Relaxed point defects in TeS2CdHg2 (Cc)

Each is one defect in a periodic cell, named by the atoms that it adds and removes. Nearby atoms may have rearranged, and its site needn't be the most stable one. Unless it was free, the lattice is the bulk crystal's, which may come from another functional.

S in place of one Cd atom (Cd7Hg16S17Te8, charge +2), loosely relaxed in r2SCAN+rVV10:
48
Lattice="-6.2079 -6.4617 7.0161 6.2079 -6.4617 -7.0161 8.7007 -6.4617 7.0242" pbc="T T T"
S 8.739 -9.616 -3.502
Te 4.921 -7.596 -3.274
Hg 3.591 -5.116 -2.927
Cd 7.624 -7.628 -2.42
S 3.318 -9.891 -0.268
Te 3.861 -5.294 -0.073
Te 0.177 -11.839 -0.016
Te 7.422 -11.792 -0.013
S 11.246 -9.842 0.012
S 7.527 -7.475 0.105
S 0.075 -3.367 0.084
S 2.581 -11.468 0.593
Hg 2.507 -3.049 0.944
Cd 10.065 -11.89 0.964
Hg 2.333 -7.333 0.956
Hg 6.67 -9.497 1.285
S 9.828 -16.03 3.381
S 2.258 -11.986 3.526
S 9.866 -11.821 3.507
S -1.178 -9.624 3.471
S -1.199 -5.5 3.49
Te 6.219 -13.996 3.564
S 6.242 -5.415 3.591
S 6.113 -9.708 3.681
Te 2.489 -7.686 3.663
Hg -2.678 -3.547 3.82
Hg 4.628 -11.799 4.173
Hg 1.286 -5.216 4.197
Hg 4.941 -16.292 4.414
Cd -2.32 -7.582 4.432
Cd 8.89 -13.944 4.457
Cd 5.174 -7.5 4.509
Hg 1.167 -10.033 4.571
Hg 8.525 -9.876 4.566
S 8.707 -13.997 6.99
Te 4.981 -11.711 6.997
S -2.604 -7.45 6.958
S 1.148 -9.667 7.098
S 5.113 -7.452 7.07
Hg 3.888 -14.136 7.721
Hg 3.587 -9.4 7.732
Hg -0.216 -7.604 7.821
Hg 7.393 -15.943 7.939
Cd 7.601 -11.914 7.96
Hg 7.473 -7.886 8.033
Cd 0.257 -11.839 8.077
Te 3.728 -14.155 10.536
Hg 2.549 -11.733 11.06

S in place of one Cd atom (Cd7Hg16S17Te8, charge +1, atomic moments summing to 0.7 μB), loosely relaxed in r2SCAN+rVV10:
48
Lattice="-6.2079 -6.4617 7.0161 6.2079 -6.4617 -7.0161 8.7007 -6.4617 7.0242" pbc="T T T"
S 8.73 -9.644 -3.501
Te 4.942 -7.593 -3.325
Hg 3.63 -5.126 -2.852
Cd 7.62 -7.671 -2.384
S 3.314 -9.688 -0.39
Te 7.406 -11.853 -0.004
Te 0.133 -11.722 -0.045
S 11.187 -9.823 0.009
Te 3.826 -5.316 -0.027
S 7.491 -7.51 0.137
S 0.09 -3.353 0.071
S 2.471 -11.147 0.637
Hg 2.401 -7.492 0.912
Hg 2.542 -3.015 0.928
Cd 10.053 -11.889 0.969
Hg 6.656 -9.562 1.285
S 2.274 -12.079 3.526
S 9.894 -11.836 3.516
S -1.177 -9.622 3.476
S -1.22 -5.525 3.49
Te 6.253 -14.019 3.558
Te 2.463 -7.697 3.647
S 6.238 -5.417 3.577
S 6.113 -9.714 3.696
Hg -2.668 -3.545 3.834
Hg 4.637 -11.83 4.16
Hg 1.252 -5.22 4.205
Hg 4.933 -16.292 4.412
Cd 8.91 -13.952 4.496
Hg 1.198 -10.097 4.521
Hg 8.55 -9.879 4.548
Cd -2.296 -7.611 4.524
Cd 5.141 -7.497 4.486
S 8.699 -13.98 7.019
Te 4.998 -11.727 6.99
S -2.578 -7.438 7.011
S 1.192 -9.717 7.067
S 5.123 -7.431 7.05
Hg 3.627 -9.403 7.719
Hg 3.849 -14.118 7.752
Hg -0.236 -7.719 7.81
Hg 7.343 -15.923 7.94
Cd 7.625 -11.889 7.969
Hg 7.519 -7.836 7.981
Cd 0.23 -11.845 8.061
S 3.623 -9.555 10.367
Te 3.751 -14.14 10.56
Hg 2.555 -11.717 11.081

Te in place of one Hg atom (Cd8Hg15S16Te9, charge +2), loosely relaxed in r2SCAN+rVV10:
48
Lattice="-6.2079 -6.4617 7.0161 6.2079 -6.4617 -7.0161 8.7007 -6.4617 7.0242" pbc="T T T"
S 8.789 -9.575 -3.544
Te 5.024 -7.584 -3.512
Hg 3.655 -5.274 -2.819
Hg 3.579 -9.8 -2.691
Cd 7.692 -7.5 -2.573
Te 7.513 -12.003 -0.077
Te 0.045 -11.743 0.019
S 11.136 -9.83 0.035
S 7.489 -7.517 -0.043
S 4.068 -9.81 0.057
Te 3.694 -5.409 0.098
Te 2.44 -7.935 0.594
Cd 2.715 -11.861 0.926
Hg 2.206 -2.928 0.933
Cd 10.113 -11.927 1.01
Hg 6.631 -9.635 1.013
Te 2.424 -7.543 3.398
S 9.881 -15.982 3.548
Te 6.18 -14.028 3.547
S 2.513 -11.858 3.462
S 9.903 -11.893 3.547
S 6.248 -9.612 3.515
S 6.213 -5.41 3.508
S -1.301 -9.621 3.55
S -1.318 -5.404 3.604
Hg 1.077 -4.926 4.229
Hg 4.943 -11.638 4.263
Hg 1.081 -9.992 4.344
Hg 8.674 -9.838 4.434
Cd 5.195 -7.519 4.433
Hg 4.979 -16.338 4.496
Cd -2.368 -7.535 4.503
Cd 8.772 -13.928 4.556
S 1.202 -9.828 6.933
Te 4.89 -11.744 7.034
S 8.62 -9.777 7.023
S -2.514 -7.563 7.037
S 4.934 -7.528 6.961
S 8.434 -13.845 7.102
Hg 3.751 -14.169 7.738
Hg 7.385 -7.638 7.717
Hg -0.081 -7.842 7.824
Hg 7.31 -16.008 7.963
Cd 0.273 -11.922 8.016
Hg 3.589 -9.484 7.954
Cd 7.454 -11.744 8.097
Te 3.724 -14.017 10.524
Hg 2.468 -11.647 11.268

Te in place of one Hg atom (Cd8Hg15S16Te9, charge +1, atomic moments summing to 0.6 μB), relaxed in r2SCAN+rVV10:
48
Lattice="-6.2079 -6.4617 7.0161 6.2079 -6.4617 -7.0161 8.7007 -6.4617 7.0242" pbc="T T T"
S 8.748 -9.54 -3.544
Te 4.977 -7.522 -3.506
Hg 3.646 -9.787 -2.653
Cd 7.632 -7.486 -2.569
Hg 3.689 -5.2 -2.59
Te 7.524 -11.963 -0.063
Te 0.033 -11.726 0.024
S 4.052 -9.937 0.015
S 11.092 -9.802 0.002
S 7.475 -7.454 -0.03
Te 3.641 -5.494 0.156
Te 2.16 -8.372 0.743
Hg 2.38 -3.103 0.861
Cd 2.704 -11.922 0.961
Cd 10.137 -11.919 1.011
Hg 6.561 -9.575 0.959
Cd 6.346 -5.403 0.963
Te 2.459 -7.536 3.435
S 9.93 -15.991 3.539
Te 6.198 -14.021 3.528
S 9.957 -11.856 3.544
S 2.483 -11.838 3.493
S -1.274 -9.622 3.523
S 6.254 -9.61 3.493
S 6.227 -5.385 3.507
S -1.279 -5.393 3.553
Hg 4.929 -11.64 4.242
Hg 1.141 -4.992 4.215
Hg 4.93 -16.324 4.445
Hg 1.127 -9.88 4.413
Cd 5.206 -7.506 4.41
Cd 8.829 -13.912 4.5
Hg 8.667 -9.849 4.453
Cd -2.329 -7.526 4.456
S 4.95 -7.516 6.946
S 8.414 -13.87 7.04
Te 4.931 -11.739 7.028
S 1.216 -9.793 6.994
S 8.672 -9.722 7.028
S -2.522 -7.568 6.989
Hg 7.403 -7.623 7.727
Hg 3.725 -14.135 7.754
Hg -0.112 -7.789 7.786
Hg 3.614 -9.482 7.947
Hg 7.246 -15.996 7.951
Cd 7.533 -11.721 8.047
Te 3.731 -14.013 10.536
Hg 2.479 -11.633 11.274

Te in place of one Cd atom (Cd7Hg16S16Te9, charge +2), relaxed in r2SCAN+rVV10:
48
Lattice="-6.2079 -6.4617 7.0161 6.2079 -6.4617 -7.0161 8.7007 -6.4617 7.0242" pbc="T T T"
S 8.717 -9.549 -3.502
Te 4.948 -7.509 -3.391
Hg 3.57 -9.873 -2.996
Hg 3.573 -5.117 -2.787
Cd 7.587 -7.563 -2.428
S 3.712 -9.806 -0.192
Te 0.213 -11.843 0.02
Te 7.467 -11.818 -0.046
S 11.266 -9.844 -0.002
S 0.027 -7.527 -0.027
Te 3.822 -5.359 0.006
S 7.456 -7.535 0.093
Hg 2.444 -7.658 0.794
Cd 10.099 -11.873 0.98
Te 2.882 -11.828 0.952
Hg 6.267 -9.58 1.009
Hg 2.364 -3.214 0.963
Cd 6.444 -5.423 1.067
S 9.86 -15.995 3.436
S 9.87 -11.852 3.513
S -1.249 -9.611 3.466
S 6.085 -9.634 3.547
S -1.216 -5.395 3.452
Te 6.133 -13.958 3.565
Te 2.501 -7.592 3.552
S 6.256 -5.405 3.605
S 2.262 -11.814 3.722
Hg 1.247 -5.174 4.171
Hg 4.729 -11.654 4.321
Cd -2.323 -7.49 4.287
Hg 4.928 -16.309 4.403
Hg 8.473 -9.903 4.395
Cd 8.802 -13.941 4.462
Cd 5.15 -7.487 4.517
Hg 1.055 -9.736 4.583
S -2.541 -7.562 6.869
S 8.714 -9.8 6.987
Te 4.946 -11.818 7.091
S 1.201 -9.743 7.122
S 5.062 -7.468 7.056
Hg 3.746 -14.256 7.754
Hg 3.655 -9.46 7.804
Hg -0.051 -7.653 7.831
Hg 7.427 -15.952 7.921
Cd 7.624 -11.891 7.923
Hg 7.457 -7.846 7.928
Te 3.703 -14.126 10.546
Hg 2.568 -11.69 11.081

Hg in place of one S atom (Cd8Hg17S15Te8, charge +2), loosely relaxed in r2SCAN+rVV10:
48
Lattice="-6.2079 -6.4617 7.0161 6.2079 -6.4617 -7.0161 8.7007 -6.4617 7.0242" pbc="T T T"
S 8.684 -9.604 -3.358
Te 4.996 -7.666 -3.368
Hg 3.81 -5.175 -2.795
Hg 3.517 -9.961 -2.666
Cd 7.672 -7.459 -2.474
Te 0.105 -11.77 -0.087
S 3.679 -9.807 -0.067
Te 3.593 -5.401 -0.019
Te 7.437 -11.742 0.053
S 11.144 -9.769 0.122
S 7.489 -7.435 0.056
Hg 6.051 -9.395 0.707
Hg 2.371 -7.846 0.818
Cd 10.085 -11.934 0.92
Cd 6.252 -5.4 0.936
Hg 13.375 -13.666 1.002
Cd 2.698 -11.853 1.041
Hg 2.968 -3.043 1.229
S 6.122 -9.587 3.391
S 9.872 -16.063 3.518
Te 6.204 -14.105 3.491
S 10.021 -11.955 3.491
S 2.477 -11.853 3.545
S -1.202 -9.572 3.458
S 6.106 -5.364 3.484
Te 2.534 -7.609 3.554
S -1.221 -5.425 3.582
Hg 8.525 -10.013 3.733
Hg 4.97 -11.732 4.132
Hg 1.266 -5.288 4.282
Hg 1.161 -9.853 4.437
Cd 8.814 -13.962 4.482
Cd -2.291 -7.557 4.508
Cd 5.199 -7.493 4.467
Hg 4.912 -16.305 4.608
Hg 8.785 -9.795 6.914
S 8.68 -13.982 7.004
Te 4.996 -11.717 6.969
S 1.19 -9.814 7.007
S 4.922 -7.59 6.992
S -2.472 -7.464 7.033
Hg 0.047 -7.682 7.707
Hg 3.747 -14.063 7.84
Hg 7.377 -16.055 7.889
Hg 3.543 -9.555 7.977
Cd 7.456 -12.14 8.133
Te 3.729 -14.062 10.651
Hg 2.325 -11.676 11.126

Hg in place of one S atom (Cd8Hg17S15Te8, charge -2), loosely relaxed in r2SCAN+rVV10:
48
Lattice="-6.2079 -6.4617 7.0161 6.2079 -6.4617 -7.0161 8.7007 -6.4617 7.0242" pbc="T T T"
Te 4.944 -7.605 -3.683
S 8.618 -9.639 -3.438
Hg 10.996 -9.942 -2.553
Cd 7.501 -7.522 -2.516
Hg 3.919 -5.315 -2.459
Hg 3.852 -9.708 -2.289
Hg 0.77 -6.189 -0.397
Hg 0.934 -8.929 -0.338
S 11.297 -9.796 -0.023
S 7.446 -7.548 0.045
S -0.003 -3.613 0.028
Te 7.507 -11.864 0.055
S 3.643 -9.692 0.231
Te 3.719 -5.644 0.272
Hg 6.088 -9.586 0.845
Cd 10.237 -11.861 0.885
Cd 2.537 -11.859 1.022
Cd 6.418 -5.43 1.021
Hg 2.604 -3.213 0.962
Te 2.471 -7.683 3.055
S 10.104 -11.827 3.433
S 6.199 -9.607 3.512
S 2.438 -11.889 3.584
S 6.224 -5.434 3.57
Te 6.275 -14.093 3.657
S -1.245 -9.676 3.697
S -1.257 -5.395 3.823
Cd 9.061 -14.035 4.082
Hg 4.916 -11.68 4.195
Hg 1.369 -5.485 4.26
Hg 8.587 -9.964 4.365
Cd 4.956 -7.521 4.397
Hg 1.221 -9.664 4.465
Cd -2.32 -7.594 4.602
S 5.018 -7.51 6.938
Te 4.805 -11.83 7.011
S 1.186 -9.777 7.068
S -2.562 -7.51 7.149
Te 8.532 -18.001 7.195
Hg 7.839 -7.73 7.293
Hg 3.704 -14.34 7.792
Hg 3.652 -9.421 7.802
Hg -0.086 -7.716 7.866
Hg 7.276 -14.696 8.29
Cd 7.254 -11.892 8.334
S 3.894 -9.74 10.39
Te 3.715 -14.067 10.618
Hg 2.493 -11.639 11.408

Hg in place of one S atom (Cd8Hg17S15Te8, charge -4), relaxed in r2SCAN+rVV10:
48
Lattice="-6.2079 -6.4617 7.0161 6.2079 -6.4617 -7.0161 8.7007 -6.4617 7.0242" pbc="T T T"
S 8.796 -9.463 -3.582
Te 5.131 -7.376 -3.602
Hg 3.694 -9.564 -2.8
Hg 3.755 -5.135 -2.68
Cd 7.714 -7.479 -2.468
Te 7.611 -11.686 -0.152
S 3.526 -9.758 -0.13
S 0.093 -7.146 0.033
S 7.364 -7.579 0.051
Te 3.931 -4.913 0.112
Hg 1.02 -1.871 0.409
Hg 3.08 -7.441 0.743
Hg 5.93 -9.707 0.791
Hg 0.988 -4.587 0.815
Cd 2.621 -11.918 0.93
Cd 10.3 -11.835 0.958
S -1.233 -9.534 3.334
S 6.076 -9.458 3.304
S 9.927 -15.997 3.412
S 10.078 -11.778 3.44
Te 6.331 -14.079 3.469
S 2.604 -11.851 3.506
Te 2.412 -7.515 3.481
S 6.385 -5.342 3.555
S -1.405 -5.453 3.765
Hg 1.169 -5.014 3.938
Hg 1.06 -9.985 4.197
Hg 5.279 -11.625 4.261
Hg 4.837 -16.39 4.428
Cd 5.095 -7.387 4.375
Cd 8.975 -13.81 4.459
Cd -2.361 -7.668 4.618
Hg 8.137 -10.352 5.258
S 1.283 -9.739 6.889
S 5.011 -7.442 6.905
S 5.123 -16.215 6.982
Te 4.568 -12.099 6.973
Te 8.597 -18.565 7.105
S -2.374 -7.567 7.133
Hg 7.994 -15.928 7.223
Hg 3.724 -9.475 7.621
Hg 0.112 -7.566 7.622
Hg 6.931 -9.34 7.948
Hg 3.481 -14.622 8.037
Cd 0.347 -11.826 8.023
Cd 7.015 -12.14 8.271
Te 3.631 -14.366 10.764
Hg 2.89 -11.749 11.34

Hg in place of one S atom (Cd8Hg17S15Te8, charge -1, atomic moments summing to 0.7 μB), loosely relaxed in r2SCAN+rVV10:
48
Lattice="-6.2079 -6.4617 7.0161 6.2079 -6.4617 -7.0161 8.7007 -6.4617 7.0242" pbc="T T T"
Te 4.953 -7.611 -3.708
S 8.653 -9.621 -3.42
Hg 3.935 -5.249 -2.654
Cd 7.504 -7.512 -2.533
Hg 3.862 -9.728 -2.338
Hg 0.982 -9.006 -0.283
Hg 0.807 -6.252 -0.218
S 7.367 -7.543 0.028
Te 7.533 -11.821 0.072
Te 3.731 -5.586 0.1
S -0.014 -3.625 0.071
S 3.63 -9.745 0.184
Cd 10.26 -11.864 0.942
Hg 6.057 -9.596 0.894
Cd 2.526 -11.902 1.018
Cd 6.397 -5.404 1.014
Hg 2.604 -3.22 1.004
Te 2.5 -7.611 2.979
S 10.076 -11.822 3.491
S 6.201 -9.597 3.531
Te 6.312 -14.059 3.648
S 2.441 -11.876 3.582
S -1.21 -9.547 3.635
S 6.203 -5.406 3.554
S -1.216 -5.418 3.783
Cd 9.072 -14.035 4.128
Hg 4.917 -11.671 4.201
Hg 1.415 -5.465 4.286
Hg 1.315 -9.624 4.42
Cd 4.96 -7.505 4.383
Hg 4.846 -16.338 4.473
Hg 8.579 -9.938 4.45
Cd -2.358 -7.531 4.642
S 4.984 -7.506 6.931
S 5.041 -16.19 7.047
Te 4.816 -11.882 7.024
S 1.206 -9.782 7.014
Te 8.501 -18.078 7.202
S -2.526 -7.528 7.173
Hg 7.762 -7.785 7.287
Hg 3.556 -14.308 7.839
Hg 3.671 -9.453 7.821
Hg -0.022 -7.702 7.845
Hg 7.225 -14.955 8.203
Cd 7.25 -11.956 8.325
S 3.877 -9.74 10.423
Te 3.697 -14.062 10.644
Hg 2.454 -11.639 11.415

Hg in place of one S atom (Cd8Hg17S15Te8, charge -3, atomic moments summing to 0.6 μB), loosely relaxed in r2SCAN+rVV10:
48
Lattice="-6.2079 -6.4617 7.0161 6.2079 -6.4617 -7.0161 8.7007 -6.4617 7.0242" pbc="T T T"
Te 5.023 -7.649 -3.858
S 8.817 -9.522 -3.593
Hg 3.896 -5.338 -2.795
Hg 3.68 -9.67 -2.611
Cd 7.566 -7.546 -2.6
Te 7.526 -11.636 -0.086
S 3.498 -9.751 -0.048
S 7.321 -7.542 -0.04
S 0.06 -7.358 0.048
Te 3.961 -5.038 -0.005
Te -0.119 -12.22 0.171
Hg 1.287 -1.884 0.62
Hg 2.799 -7.421 0.75
Hg 1.086 -4.633 0.699
Cd 2.635 -11.949 0.911
Hg 5.906 -9.581 0.859
Cd 10.115 -11.727 1.09
S -1.221 -9.617 3.352
S 6.099 -9.477 3.395
S 9.895 -16.061 3.525
Te 6.268 -14.055 3.514
S 2.506 -11.889 3.489
Te 2.401 -7.513 3.528
S 10.043 -11.821 3.603
S 6.349 -5.395 3.605
S -1.35 -5.427 3.65
Hg 1.169 -5.009 4.029
Hg 5.057 -11.617 4.179
Hg 1.081 -9.921 4.322
Hg 4.843 -16.393 4.482
Cd 8.903 -13.898 4.508
Cd -2.273 -7.652 4.549
Cd 5.054 -7.428 4.483
Hg 8.532 -9.95 4.913
S 5.111 -16.232 7.039
Te 4.685 -11.916 6.992
S 1.332 -9.778 6.954
S -2.265 -7.502 7.047
S 4.864 -7.349 7.021
Hg 7.05 -9.18 7.2
Hg 7.871 -16.07 7.478
Hg 0.194 -7.614 7.693
Hg 3.51 -14.438 7.761
Hg 3.742 -9.397 7.927
Cd 7.189 -11.996 8.143
Cd 0.348 -11.834 8.102
Te 3.773 -14.206 10.56
Hg 2.735 -11.778 11.487

Hg in place of one Te atom (Cd8Hg17S16Te7, charge -2), loosely relaxed in r2SCAN+rVV10:
48
Lattice="-6.2079 -6.4617 7.0161 6.2079 -6.4617 -7.0161 8.7007 -6.4617 7.0242" pbc="T T T"
Te 4.992 -7.608 -3.803
S 8.585 -9.601 -3.592
Hg 3.784 -5.28 -2.847
Hg 10.937 -9.955 -2.664
Hg 3.577 -9.738 -2.742
Cd 7.517 -7.522 -2.546
S 11.116 -9.799 -0.091
Te 7.394 -11.861 0.016
S 3.668 -9.832 -0.042
S 7.426 -7.576 0.002
Te 3.778 -5.421 -0.038
Hg 2.363 -7.764 0.726
Cd 10.105 -11.899 0.838
Hg 2.329 -3.19 0.782
Hg 6.067 -9.555 0.905
Cd 6.435 -5.442 0.969
Cd 2.851 -11.88 1.199
Hg 0.166 -11.218 1.464
S 9.987 -11.807 3.392
Te 6.235 -14.124 3.534
S -1.297 -9.568 3.495
S 6.271 -9.591 3.501
Te 2.395 -7.677 3.53
S 6.033 -5.491 3.459
S 9.833 -16.211 3.6
S -1.295 -5.41 3.578
S 2.616 -11.898 3.743
Hg 1.191 -5.241 4.234
Cd 9.009 -13.928 4.32
Hg 5.174 -11.69 4.38
Hg 8.784 -9.8 4.439
Hg 1.014 -9.947 4.503
Cd 5.038 -7.593 4.492
Cd -2.412 -7.537 4.478
Hg 7.675 -16.083 6.458
S 8.724 -13.738 6.875
S 8.63 -9.822 7.008
S 5.003 -7.534 7.025
Te 4.925 -11.809 7.136
S 1.301 -9.804 7.075
S -2.579 -7.52 7.061
Hg 7.864 -7.262 7.149
Hg 3.715 -14.271 7.83
Hg -0.092 -7.811 7.756
Cd 7.561 -11.844 8.076
Hg 3.764 -9.423 8.118
Te 3.62 -13.822 10.598
Hg 1.991 -11.91 12.112

Hg in place of one Te atom (Cd8Hg17S16Te7, charge -4), relaxed in r2SCAN+rVV10:
48
Lattice="-6.2079 -6.4617 7.0161 6.2079 -6.4617 -7.0161 8.7007 -6.4617 7.0242" pbc="T T T"
Te 4.973 -7.758 -3.737
Hg 3.794 -5.305 -3.108
Hg 10.918 -9.96 -2.76
Hg 3.583 -9.767 -2.462
Cd 7.48 -7.526 -2.531
S 10.938 -9.786 -0.234
Te 3.792 -5.294 -0.226
Te 7.315 -11.877 -0.051
S 7.489 -7.489 0.006
S 3.798 -9.824 0.11
Hg 0.256 -0.579 0.31
Hg 0.451 -9.999 0.697
Hg 2.55 -7.593 0.688
Hg 2.29 -3.145 0.714
Cd 9.968 -11.924 0.767
Hg 13.001 -11.58 0.95
Hg 6.199 -9.47 0.906
Cd 2.444 -11.888 1.063
S 9.901 -11.907 3.366
S 5.981 -5.482 3.358
S 2.329 -3.125 3.357
Te 6.22 -14.116 3.51
S 6.297 -9.606 3.496
Te 2.426 -7.634 3.499
S -1.353 -5.419 3.494
S 9.882 -16.213 3.588
S -1.278 -9.498 3.569
S 2.513 -11.904 3.654
Hg 1.122 -5.225 4.154
Hg 5.059 -11.673 4.257
Cd 8.927 -14.02 4.428
Hg 1.026 -9.936 4.463
Hg 8.871 -9.836 4.464
Cd 5.084 -7.582 4.452
Cd -2.449 -7.507 4.515
S 8.744 -13.876 6.944
Te 4.893 -11.842 7.047
S 1.418 -9.814 7.041
S 8.55 -9.817 6.994
S 5.036 -7.508 6.961
S -2.489 -7.502 7.087
Hg -0.061 -7.909 7.715
Cd 0.192 -11.841 7.914
Hg 3.805 -14.316 7.991
Cd 7.549 -11.92 7.964
Hg 3.977 -9.395 8.155
Te 3.557 -13.79 10.681
Hg 1.894 -11.403 12.264

Hg in place of one Te atom (Cd8Hg17S16Te7, charge -1, atomic moments summing to 0.6 μB), relaxed in r2SCAN+rVV10:
48
Lattice="-6.2079 -6.4617 7.0161 6.2079 -6.4617 -7.0161 8.7007 -6.4617 7.0242" pbc="T T T"
Te 5.017 -7.538 -3.825
Hg 3.592 -9.78 -2.886
Hg 10.906 -9.971 -2.848
Hg 3.775 -5.248 -2.759
Cd 7.558 -7.494 -2.563
S 10.964 -9.842 -0.162
S 3.755 -9.834 -0.147
Te 7.422 -11.846 -0.008
S 7.441 -7.545 -0.022
Te 3.741 -5.449 0.027
Hg 2.395 -7.87 0.71
Hg 2.324 -3.15 0.728
Cd 10.103 -11.983 0.909
Hg 6.114 -9.535 0.9
Cd 6.401 -5.464 1.013
Cd 2.931 -11.862 1.117
Hg 0.299 -10.995 1.466
S 9.985 -11.852 3.449
S 2.342 -3.128 3.386
S -1.285 -9.581 3.508
S 6.277 -9.568 3.484
Te 2.447 -7.671 3.504
S 6.135 -5.474 3.532
S -1.264 -5.425 3.499
Te 6.231 -14.11 3.569
S 9.795 -16.3 3.699
S 2.599 -11.866 3.669
Hg 1.204 -5.257 4.206
Cd 8.998 -13.988 4.34
Hg 5.131 -11.649 4.313
Hg 8.795 -9.789 4.393
Cd -2.405 -7.522 4.436
Cd 5.071 -7.573 4.531
Hg 1.044 -9.875 4.552
Hg 7.283 -16.043 6.733
S 8.718 -13.904 6.893
S 8.625 -9.777 6.975
S -2.54 -7.525 7.024
Te 4.975 -11.811 7.085
S 1.261 -9.819 7.11
S 4.981 -7.616 7.075
Hg 7.759 -7.243 7.266
Hg 3.719 -14.198 7.833
Hg -0.062 -7.757 7.791
Cd 7.636 -11.874 7.985
Hg 3.685 -9.543 8.155
Te 3.626 -13.805 10.597
Hg 2.057 -11.895 12.271

Hg in place of one Te atom (Cd8Hg17S16Te7, charge -3, atomic moments summing to 0.6 μB), loosely relaxed in r2SCAN+rVV10:
48
Lattice="-6.2079 -6.4617 7.0161 6.2079 -6.4617 -7.0161 8.7007 -6.4617 7.0242" pbc="T T T"
Te 4.99 -7.604 -3.923
S 8.623 -9.569 -3.574
Hg 3.84 -5.279 -2.978
Hg 3.747 -9.688 -2.616
Cd 7.461 -7.497 -2.587
Te 3.728 -5.328 -0.13
Te 7.279 -11.838 -0.024
S 3.75 -9.781 -0.008
S 10.994 -9.77 -0.004
S 7.349 -7.503 -0.028
Hg 12.981 -11.809 0.085
Hg 0.381 -0.603 0.3
Hg 2.44 -7.662 0.686
Hg 0.284 -10.134 0.847
Hg 2.329 -3.101 0.806
Cd 9.891 -11.886 0.909
Cd 2.507 -11.837 0.996
Hg 6.108 -9.505 0.992
Cd 6.306 -5.418 0.992
S -1.268 -9.553 3.434
Te 6.222 -14.096 3.549
S 9.948 -11.873 3.466
Te 2.473 -7.619 3.513
S -1.309 -5.42 3.518
S 6.085 -5.437 3.49
S 9.948 -16.084 3.604
S 2.521 -11.882 3.605
S 6.267 -9.581 3.562
Hg 1.177 -5.208 4.166
Hg 5.014 -11.669 4.292
Hg 1.041 -9.906 4.418
Hg 4.789 -16.383 4.476
Cd 8.909 -13.948 4.504
Hg 8.795 -9.865 4.542
Cd -2.366 -7.553 4.489
Cd 5.102 -7.534 4.561
S 8.664 -13.986 7.007
S 1.281 -9.865 7.026
Te 4.932 -11.845 7.084
S 8.571 -9.813 7.067
S -2.456 -7.501 7.058
S 4.894 -7.512 7.084
Hg -0.04 -7.858 7.767
Hg 3.597 -14.208 7.875
Cd 7.604 -11.943 7.989
Hg 3.717 -9.513 8.053
Te 3.631 -13.892 10.641
Hg 2.336 -11.483 11.886

Cd in place of one S atom (Cd9Hg16S15Te8, charge +4), loosely relaxed in r2SCAN+rVV10:
48
Lattice="-6.2079 -6.4617 7.0161 6.2079 -6.4617 -7.0161 8.7007 -6.4617 7.0242" pbc="T T T"
S 8.69 -9.506 -3.549
Te 5.117 -7.547 -3.539
Hg 3.774 -5.334 -2.655
Hg 3.816 -9.729 -2.486
Cd 7.674 -7.481 -2.41
Te 0.099 -11.611 -0.081
S 3.731 -9.865 0.039
Te 7.462 -11.95 0.06
S 7.452 -7.659 0.078
Te 3.807 -5.286 0.086
S 11.171 -9.777 0.151
Cd 10.093 -11.972 0.931
Hg 6.127 -9.7 0.893
Hg 2.28 -3.088 0.857
Hg 3.102 -7.717 1.038
Cd 6.481 -5.529 0.976
Cd 2.657 -11.909 1.084
Te 6.274 -13.883 3.343
S 10.071 -11.775 3.483
S 6.262 -9.51 3.492
S 6.333 -5.436 3.516
S 2.59 -11.924 3.599
Cd 9.027 -13.995 3.732
Te 2.485 -7.559 3.668
S -1.153 -5.374 3.704
S -1.22 -9.576 3.776
Hg 1.227 -9.96 4.295
Hg 1.335 -5.096 4.32
Hg 4.914 -11.333 4.435
Hg 8.572 -9.976 4.394
Cd 5.163 -7.465 4.522
Cd -2.338 -7.431 4.502
Cd 5.707 -14.218 5.97
S 1.291 -9.89 6.994
S 8.645 -9.859 6.992
S -2.568 -7.537 7.067
S 5.199 -7.457 7.054
Te 4.756 -11.911 7.214
Hg -0.148 -7.901 7.296
Hg 3.557 -9.178 7.606
Hg 7.755 -7.592 7.703
Hg 3.38 -14.542 8.338
Hg 7.144 -16.552 8.435
Cd 7.187 -11.295 8.365
S 4.009 -9.614 10.284
Hg -1.335 -9.965 10.673
Te 3.664 -13.981 10.926
Hg 2.535 -11.389 11.103

Cd in place of one S atom (Cd9Hg16S15Te8, charge -2), relaxed in r2SCAN+rVV10:
48
Lattice="-6.2079 -6.4617 7.0161 6.2079 -6.4617 -7.0161 8.7007 -6.4617 7.0242" pbc="T T T"
Te 4.939 -7.623 -3.733
S 8.601 -9.646 -3.421
Hg 10.987 -9.918 -2.537
Cd 7.477 -7.516 -2.528
Hg 3.942 -5.341 -2.508
Hg 3.849 -9.718 -2.322
Hg 0.983 -8.828 -0.355
Cd 0.94 -6.121 -0.417
S 11.244 -9.801 0.001
S 7.419 -7.548 0.035
S -0.001 -3.732 0.027
Te 7.489 -11.854 0.072
Te -0.164 -11.42 0.185
S 3.639 -9.691 0.206
Te 3.746 -5.616 0.262
Cd 10.222 -11.894 0.908
Hg 6.071 -9.578 0.875
Cd 2.525 -11.834 1.033
Hg 2.592 -3.199 0.996
Te 2.47 -7.667 3.054
S 10.081 -11.833 3.469
S 6.172 -9.612 3.524
Te 6.275 -14.102 3.64
S 2.435 -11.887 3.592
S 6.206 -5.425 3.577
S -1.262 -9.66 3.719
S -1.271 -5.413 3.798
Cd 9.051 -14.056 4.123
Hg 4.917 -11.705 4.235
Hg 1.338 -5.494 4.278
Hg 8.564 -9.941 4.37
Hg 1.218 -9.664 4.449
Cd 4.946 -7.516 4.418
Cd -2.346 -7.581 4.611
Te 4.81 -11.837 7.036
S 5.048 -7.506 6.95
S 1.184 -9.765 7.059
Hg 7.996 -7.713 7.212
S -2.596 -7.499 7.157
Hg 3.668 -14.323 7.804
Hg 3.665 -9.406 7.783
Hg -0.112 -7.711 7.845
Cd 0.26 -11.881 8.059
Hg 7.281 -14.825 8.244
Cd 7.302 -12.067 8.298
S 3.885 -9.746 10.374
Te 3.687 -14.051 10.632
Hg 2.468 -11.608 11.424
